Relaxed crystal structures

IrP2O5 (Cmcm), relaxed in r2SCAN+rVV10:
{"group": "Cmcm", "cell": {"a": 5.321, "b": 6.374, "c": 11.764}, "sites": [["Ir", "4c", 0, 0.2021, 0.25], ["P", "8f", 0, 0.0853, 0.6253], ["O", "4a", 0, 0, 0], ["O", "16h", 0.2394, 0.2175, 0.6305]]}

IrP2O5 (P321), relaxed in r2SCAN+rVV10:
{"group": "P321", "cell": {"a": 4.614, "c": 51.798}, "sites": [["Ir", "3e", 0.3334, 0, 0], ["Ir", "2c", 0, 0, 0.0425], ["Ir", "2d", "1/3", "2/3", 0.0425], ["Ir", "2d", "2/3", "1/3", 0.0426], ["P", "2d", "1/3", "2/3", 0.1532], ["O", "2d", "1/3", "2/3", 0.1809], ["P", "2d", "2/3", "1/3", 0.1266], ["O", "2d", "2/3", "1/3", 0.0989], ["O", "6g", 0.385, -0.0012, 0.1399], ["P", "2d", "1/3", "2/3", 0.2431], ["O", "2d", "1/3", "2/3", 0.2708], ["P", "2d", "2/3", "1/3", 0.2168], ["O", "2d", "2/3", "1/3", 0.1891], ["O", "6g", 0.3854, 0, 0.2299], ["P", "2d", "1/3", "2/3", 0.3331], ["O", "2d", "1/3", "2/3", 0.3608], ["P", "2d", "2/3", "1/3", 0.3068], ["O", "2d", "2/3", "1/3", 0.2791], ["O", "6g", 0.3854, 0, 0.32], ["P", "2d", "1/3", "2/3", 0.4231], ["O", "2d", "1/3", "2/3", 0.4509], ["P", "2d", "2/3", "1/3", 0.3969], ["O", "2d", "2/3", "1/3", 0.3691], ["O", "6g", 0.3854, 0, 0.41], ["P", "2d", "1/3", "2/3", 0.5131], ["O", "2d", "1/3", "2/3", 0.5409], ["O", "3f", 0.3854, 0, 0.5]]}

IrP2O5 (C2), relaxed in r2SCAN+rVV10:
{"group": "C2", "cell": {"a": 8.188, "b": 4.86, "c": 43.886, "beta": 91.19}, "sites": [["O", "2a", 0, 0, 0], ["P", "4c", 0.0854, 0.836, 0.0274], ["O", "4c", 0.193, 0.0681, 0.0419], ["O", "4c", 0.163, 0.5796, 0.0191], ["P", "4c", 0.3397, 0.0859, 0.0658], ["O", "4c", 0.444, 0.3181, 0.0513], ["O", "4c", 0.4191, 0.8295, 0.0741], ["O", "4c", 0.2604, 0.2498, 0.0932], ["P", "4c", 0.181, 0.0858, 0.1206], ["O", "4c", 0.0763, 0.3177, 0.1351], ["O", "4c", 0.1019, 0.8292, 0.1123], ["P", "4c", 0.9353, 0.3362, 0.1591], ["O", "4c", 0.8276, 0.5684, 0.1446], ["O", "4c", 0.8576, 0.0801, 0.1674], ["O", "4c", 0.0212, 0.5002, 0.1864], ["P", "4c", 0.1053, 0.3353, 0.2138], ["O", "4c", 0.2117, 0.5668, 0.2287], ["O", "4c", 0.1836, 0.0794, 0.2056], ["P", "4c", 0.36, 0.5847, 0.2523], ["O", "4c", 0.4623, 0.8167, 0.2374], ["O", "4c", 0.4398, 0.3284, 0.2605], ["O", "4c", 0.2826, 0.7482, 0.28], ["P", "4c", 0.1964, 0.5832, 0.3064], ["O", "4c", 0.0979, 0.8225, 0.3215], ["O", "4c", 0.1119, 0.335, 0.2969], ["P", "4c", 0.951, 0.8123, 0.3443], ["O", "4c", 0.836, 0.0428, 0.3314], ["O", "4c", 0.8822, 0.5428, 0.349], ["O", "4c", 0.0219, -0.0284, 0.3734], ["P", "4c", 0.1056, 0.8787, 0.4049], ["O", "4c", 0.2774, 0.0152, 0.4054], ["O", "4c", 0.1287, 0.5618, 0.4038], ["Ir", "4c", -0.0033, 0.9923, 0.4505], ["Ir", "4c", 0.3344, 0.9959, 0.4507], ["Ir", "4c", 0.6643, 0.9946, 0.4503], ["Ir", "2b", 0, 0.6381, 0.5], ["Ir", "4c", 0.3196, 0.683, 0.5]]}

IrP2O5 (C2/c), relaxed in r2SCAN+rVV10:
{"group": "C2/c", "cell": {"a": 5.172, "b": 6.985, "c": 11.229, "beta": 93.78}, "sites": [["Ir", "4a", 0, 0, 0], ["P", "8f", 0.0274, 0.281, 0.1172], ["O", "8f", 0.2983, 0.374, 0.1241], ["O", "8f", 0.8246, 0.4414, 0.0968], ["O", "4e", 0, 0.204, 0.25]]}

IrP2O5 (P1), relaxed in r2SCAN+rVV10:
{"group": "P1", "cell": {"a": 4.753, "b": 4.748, "c": 44.047, "alpha": 90.07, "beta": 92.24, "gamma": 61.42}, "sites": [["O", "1a", 0, 0, 0], ["P", "1a", 0.2595, 0.9132, 0.0273], ["P", "1a", 0.0691, 0.7588, 0.9727], ["O", "1a", 0.1401, 0.2492, 0.0417], ["O", "1a", 0.724, 0.8882, 0.9582], ["O", "1a", 0.5907, 0.7363, 0.019], ["O", "1a", 0.251, 0.4216, 0.981], ["P", "1a", 0.2773, 0.405, 0.0658], ["P", "1a", 0.5514, 0.7667, 0.9343], ["O", "1a", 0.1447, 0.7471, 0.0513], ["O", "1a", 0.2197, 0.8901, 0.9488], ["O", "1a", 0.6162, 0.2246, 0.074], ["O", "1a", 0.7258, 0.4328, 0.9261], ["O", "1a", 0.0431, 0.4805, 0.093], ["O", "1a", 0.4571, 0.0191, 0.907], ["P", "1a", 0.1372, 0.2279, 0.1203], ["P", "1a", 0.6915, 0.9438, 0.8797], ["O", "1a", 0.8054, 0.3509, 0.1348], ["O", "1a", 0.5593, 0.286, 0.8653], ["O", "1a", 0.312, 0.8941, 0.1121], ["O", "1a", 0.0303, 0.763, 0.888], ["P", "1a", 0.6547, 0.2204, 0.1588], ["P", "1a", 0.6732, 0.4522, 0.8412], ["O", "1a", 0.3095, 0.3495, 0.1443], ["O", "1a", 0.5541, 0.7883, 0.8556], ["O", "1a", 0.8365, 0.8833, 0.1671], ["O", "1a", 0.0042, 0.2755, 0.8328], ["O", "1a", 0.586, 0.4622, 0.186], ["O", "1a", 0.4131, 0.5386, 0.814], ["P", "1a", 0.8451, 0.3734, 0.2133], ["P", "1a", 0.4842, 0.298, 0.7866], ["O", "1a", 0.7249, 0.7077, 0.2281], ["O", "1a", 0.1406, 0.4285, 0.7718], ["O", "1a", 0.1766, 0.1978, 0.2051], ["O", "1a", 0.6648, 0.9605, 0.7948], ["P", "1a", 0.8635, 0.8651, 0.2518], ["P", "1a", 0.9665, 0.3054, 0.7482], ["O", "1a", 0.7294, 0.2051, 0.237], ["O", "1a", 0.6373, 0.43, 0.7631], ["O", "1a", 0.2026, 0.6848, 0.26], ["O", "1a", 0.1408, 0.9713, 0.74], ["O", "1a", 0.6313, 0.9424, 0.2793], ["O", "1a", 0.8702, 0.5559, 0.7206], ["P", "1a", 0.7184, 0.6835, 0.3058], ["P", "1a", 0.1118, 0.4874, 0.6943], ["O", "1a", 0.3849, 0.8209, 0.3207], ["O", "1a", 0.964, 0.8316, 0.6794], ["O", "1a", 0.879, 0.3525, 0.2965], ["O", "1a", 0.4483, 0.3207, 0.7037], ["P", "1a", 0.2553, 0.6599, 0.3439], ["P", "1a", 0.1102, 0.9754, 0.6561], ["O", "1a", 0.906, 0.7763, 0.3308], ["O", "1a", 0.0041, 0.3164, 0.6691], ["O", "1a", 0.4585, 0.3201, 0.3492], ["O", "1a", 0.4458, 0.7739, 0.6508], ["O", "1a", 0.1738, 0.888, 0.3723], ["O", "1a", 0.8631, 0.0764, 0.6277], ["P", "1a", 0.3491, 0.8705, 0.4045], ["P", "1a", 0.8562, 0.9249, 0.5955], ["O", "1a", 0.381, 0.1816, 0.4058], ["O", "1a", 0.5437, 0.8965, 0.5945], ["O", "1a", 0.6897, 0.5752, 0.4044], ["O", "1a", 0.1504, 0.5842, 0.5954], ["Ir", "1a", 0.1382, 0.8562, 0.4501], ["Ir", "1a", 0.8337, 0.1739, 0.5498], ["Ir", "1a", 0.4498, 0.201, 0.4517], ["Ir", "1a", 0.4843, 0.8574, 0.5487], ["Ir", "1a", 0.7929, 0.5284, 0.451], ["Ir", "1a", 0.1746, 0.5059, 0.5489], ["Ir", "1a", 0.4819, 0.516, 0.5006], ["Ir", "1a", 0.8101, 0.8527, 0.4992], ["Ir", "1a", 0.1373, 0.1999, 0.5003]]}

IrP2O5 (Cm), relaxed in r2SCAN+rVV10:
{"group": "Cm", "cell": {"a": 4.728, "b": 97.009, "c": 4.744, "beta": 111.69}, "sites": [["Ir", "2a", 0, 0, 0], ["Ir", "2a", 0.496, 0, 0.503], ["Ir", "4b", 0.0004, 0.0146, 0.5045], ["Ir", "4b", 0.4935, 0.0279, 0.501], ["Ir", "4b", 0.4984, 0.0142, 0.0071], ["Ir", "4b", 0.499, 0.4731, 0.0006], ["P", "4b", 0.1682, 0.1145, 0.0693], ["P", "4b", 0.1719, 0.1315, 0.5696], ["P", "4b", 0.1733, 0.2838, 0.0721], ["P", "4b", 0.1732, 0.3009, 0.5721], ["P", "4b", 0.2017, 0.4553, 0.0428], ["P", "4b", 0.3299, 0.4273, 0.8588], ["P", "4b", 0.3407, 0.0895, 0.8845], ["P", "4b", 0.3489, 0.1567, 0.3974], ["P", "4b", 0.3489, 0.2586, 0.8975], ["P", "4b", 0.3487, 0.3261, 0.3974], ["O", "4b", 0.139, 0.4553, 0.3383], ["O", "4b", 0.1718, 0.0777, 0.9969], ["O", "4b", 0.1731, 0.4165, 0.005], ["O", "4b", 0.1804, 0.1679, 0.523], ["O", "4b", 0.1806, 0.2474, 0.0234], ["O", "4b", 0.1806, 0.3373, 0.5235], ["O", "4b", 0.1845, 0.4288, 0.5341], ["O", "4b", 0.1911, 0.0932, 0.5682], ["O", "4b", 0.2004, 0.3229, 0.0781], ["O", "4b", 0.201, 0.1535, 0.0781], ["O", "4b", 0.2008, 0.2618, 0.5782], ["O", "4b", 0.2976, 0.1253, 0.8983], ["O", "4b", 0.2996, 0.1206, 0.3984], ["O", "4b", 0.3003, 0.2899, 0.4022], ["O", "4b", 0.3003, 0.2948, 0.9022], ["O", "4b", 0.3466, 0.3885, 0.9244], ["O", "4b", 0.3515, 0.3653, 0.4226], ["O", "4b", 0.3526, 0.196, 0.4252], ["O", "4b", 0.3526, 0.2193, 0.9252], ["O", "4b", 0.3669, 0.4407, 0.0604], ["O", "4b", 0.3899, 0.1016, 0.12], ["O", "4b", 0.3986, 0.1441, 0.6238], ["O", "4b", 0.3992, 0.2712, 0.1239], ["O", "4b", 0.3991, 0.3135, 0.6238], ["O", "4b", 0.4032, 0.0444, 0.7571]]}

IrP2O5 (P1), relaxed in r2SCAN+rVV10:
{"group": "P1", "cell": {"a": 4.737, "b": 4.735, "c": 48.944, "alpha": 86.23, "beta": 88.48, "gamma": 68.31}, "sites": [["O", "1a", 0, 0, 0], ["P", "1a", 0.2142, 0.9414, 0.0253], ["O", "1a", 0.0875, 0.2731, 0.0361], ["O", "1a", 0.537, 0.7972, 0.0204], ["P", "1a", 0.2047, 0.4252, 0.0592], ["O", "1a", 0.079, 0.7664, 0.0476], ["O", "1a", 0.5236, 0.2732, 0.0658], ["O", "1a", -0.0254, 0.455, 0.0838], ["P", "1a", 0.0258, 0.2138, 0.1091], ["O", "1a", 0.6953, 0.3336, 0.1211], ["O", "1a", 0.1731, 0.8974, 0.1029], ["P", "1a", 0.5246, 0.1922, 0.1431], ["O", "1a", 0.1949, 0.3274, 0.1309], ["O", "1a", 0.6712, 0.8677, 0.1493], ["O", "1a", 0.4722, 0.4012, 0.1681], ["P", "1a", 0.6985, 0.3331, 0.1931], ["O", "1a", 0.5727, 0.6558, 0.2051], ["O", "1a", 0.0182, 0.1895, 0.1867], ["P", "1a", 0.6989, 0.81, 0.2272], ["O", "1a", 0.5719, 0.1491, 0.2152], ["O", "1a", 0.0189, 0.6586, 0.2333], ["O", "1a", 0.4729, 0.8435, 0.2522], ["P", "1a", 0.5241, 0.5998, 0.2772], ["O", "1a", 0.1932, 0.7173, 0.2892], ["O", "1a", 0.6722, 0.2843, 0.2708], ["P", "1a", 0.0233, 0.5758, 0.3113], ["O", "1a", 0.6928, 0.7115, 0.2993], ["O", "1a", 0.1701, 0.2512, 0.3174], ["O", "1a", -0.0278, 0.7842, 0.3364], ["P", "1a", 0.1985, 0.7158, 0.3613], ["O", "1a", 0.0729, 0.0386, 0.3733], ["O", "1a", 0.5183, 0.5719, 0.3549], ["P", "1a", 0.1989, 0.1929, 0.3954], ["O", "1a", 0.0717, 0.532, 0.3834], ["O", "1a", 0.5189, 0.0417, 0.4016], ["O", "1a", -0.0271, 0.2263, 0.4205], ["P", "1a", 0.0241, -0.0175, 0.4455], ["O", "1a", 0.6932, 0.1, 0.4574], ["O", "1a", 0.1723, 0.6671, 0.4391], ["P", "1a", 0.5233, -0.0415, 0.4795], ["O", "1a", 0.1928, 0.0942, 0.4675], ["O", "1a", 0.6701, 0.6339, 0.4857], ["O", "1a", 0.4722, 0.1669, 0.5046], ["P", "1a", 0.6984, 0.0987, 0.5296], ["O", "1a", 0.5726, 0.4216, 0.5415], ["O", "1a", 0.0182, -0.0451, 0.5232], ["P", "1a", 0.6982, 0.5758, 0.5637], ["O", "1a", 0.5716, 0.9149, 0.5517], ["O", "1a", 0.0182, 0.4243, 0.5699], ["O", "1a", 0.4718, 0.6095, 0.5887], ["P", "1a", 0.5224, 0.3665, 0.6137], ["O", "1a", 0.1916, 0.4859, 0.6258], ["O", "1a", 0.6691, 0.0507, 0.6074], ["P", "1a", 0.0221, 0.344, 0.6478], ["O", "1a", 0.692, 0.4773, 0.6357], ["O", "1a", 0.1705, 0.0198, 0.654], ["O", "1a", -0.0327, 0.5537, 0.6728], ["P", "1a", 0.1889, 0.4983, 0.6979], ["O", "1a", 0.0488, 0.8262, 0.7091], ["O", "1a", 0.51, 0.3625, 0.6918], ["P", "1a", 0.1718, -0.0288, 0.7322], ["O", "1a", 0.0707, 0.314, 0.7207], ["O", "1a", 0.4858, 0.8056, 0.7397], ["O", "1a", -0.0766, 0.0123, 0.7551], ["P", "1a", 0.9033, 0.0473, 0.7872], ["O", "1a", 0.9042, 0.3638, 0.7918], ["O", "1a", 0.179, 0.7926, 0.8006], ["O", "1a", 0.5955, 1.0295, 0.7942], ["P", "1a", 0.0127, 0.9236, 0.968], ["O", "1a", 0.827, 0.7043, 0.9701], ["Ir", "1a", 0.9447, 0.4255, 0.8318], ["Ir", "1a", 0.4359, 0.9109, 0.8304], ["Ir", "1a", 0.9296, 0.9035, 0.8575], ["Ir", "1a", 0.4385, 0.4034, 0.8564], ["Ir", "1a", 0.9389, 0.3888, 0.8848], ["Ir", "1a", 0.4367, 0.8885, 0.8852], ["Ir", "1a", 0.9414, 0.8754, 0.9125], ["Ir", "1a", 0.4276, 0.3608, 0.9141], ["Ir", "1a", 0.9157, 0.3458, 0.9406], ["Ir", "1a", 0.4283, 0.8264, 0.9417]]}

IrP2O5 (C2/m), relaxed in r2SCAN+rVV10:
{"group": "C2/m", "cell": {"a": 8.736, "b": 10.051, "c": 5.08, "beta": 109.46}, "sites": [["Ir", "4i", 0.0979, 0, 0.2461], ["P", "4g", 0, 0.2816, 0], ["P", "4i", 0.2608, 0, 0.0191], ["O", "8j", 0.0923, 0.2046, 0.2586], ["O", "4i", 0.174, 0, 0.7048], ["O", "8j", 0.3866, 0.1227, 0.0988]]}

IrP2O5 (P1), relaxed in r2SCAN+rVV10:
{"group": "P1", "cell": {"a": 5.053, "b": 4.302, "c": 10.888, "alpha": 81.6, "beta": 89.5, "gamma": 56.8}, "sites": [["Ir", "1a", 0, 0, 0], ["Ir", "1a", 0.8711, 0.2496, 0.4936], ["P", "1a", 0.422, 0.0493, 0.1863], ["P", "1a", 0.4406, 0.4856, 0.3703], ["P", "1a", 0.6539, 0.71, 0.6094], ["P", "1a", 0.7343, 0.5666, 0.8876], ["O", "1a", 0.0879, 0.2668, 0.1264], ["O", "1a", 0.6577, 0.0663, 0.1113], ["O", "1a", 0.4166, 0.1683, 0.3188], ["O", "1a", 0.5222, 0.6333, 0.2367], ["O", "1a", 0.0984, 0.7658, 0.3925], ["O", "1a", 0.8583, 0.8799, 0.617], ["O", "1a", 0.3118, 1.0394, 0.5825], ["O", "1a", 0.7107, 0.4927, 0.7482], ["O", "1a", 0.9408, 0.7274, 0.8808], ["O", "1a", 0.4026, 0.8555, 0.9182]]}

IrP2O5 (P-1), relaxed in r2SCAN+rVV10:
{"group": "P-1", "cell": {"a": 5.077, "b": 6.579, "c": 6.598, "alpha": 97.61, "beta": 104.97, "gamma": 100.52}, "sites": [["Ir", "2i", 0.2469, 0.093, 0.1056], ["P", "2i", 0.0137, 0.7083, 0.2739], ["P", "2i", 0.0211, 0.2445, 0.2815], ["O", "2i", 0.0955, 0.221, 0.5286], ["O", "2i", 0.1025, 0.4988, 0.3181], ["O", "2i", 0.2342, 0.325, 0.9204], ["O", "2i", 0.2806, 0.8576, 0.2798], ["O", "2i", 0.294, 0.8308, 0.8194]]}

IrP2O5 (P-1), relaxed in r2SCAN:
{"group": "P-1", "cell": {"a": 5.105, "b": 6.617, "c": 6.648, "alpha": 97.59, "beta": 103.87, "gamma": 100.74}, "sites": [["Ir", "2i", 0.2436, 0.0933, 0.1019], ["P", "2i", 0.0103, 0.7116, 0.2771], ["P", "2i", 0.0163, 0.247, 0.2754], ["O", "2i", 0.0906, 0.225, 0.5201], ["O", "2i", 0.0962, 0.4999, 0.308], ["O", "2i", 0.2375, 0.3152, 0.9086], ["O", "2i", 0.2727, 0.8622, 0.2795], ["O", "2i", 0.2951, 0.8294, 0.821]]}

IrP2O5 (C2/c), relaxed in r2SCAN+rVV10:
{"group": "C2/c", "cell": {"a": 12.736, "b": 6.264, "c": 9.225, "beta": 93.89}, "sites": [["Ir", "8f", 0.0247, 0.2291, 0.1147], ["P", "8f", 0.1256, 0.4976, 0.6073], ["P", "8f", 0.1491, 0.1092, 0.803], ["O", "8f", 0.0565, 0.0818, 0.8971], ["O", "8f", 0.1145, 0.3498, 0.4757], ["O", "8f", 0.144, 0.3476, 0.7513], ["O", "8f", 0.1504, 0.0453, 0.1793], ["O", "8f", 0.2465, 0.416, 0.0999]]}
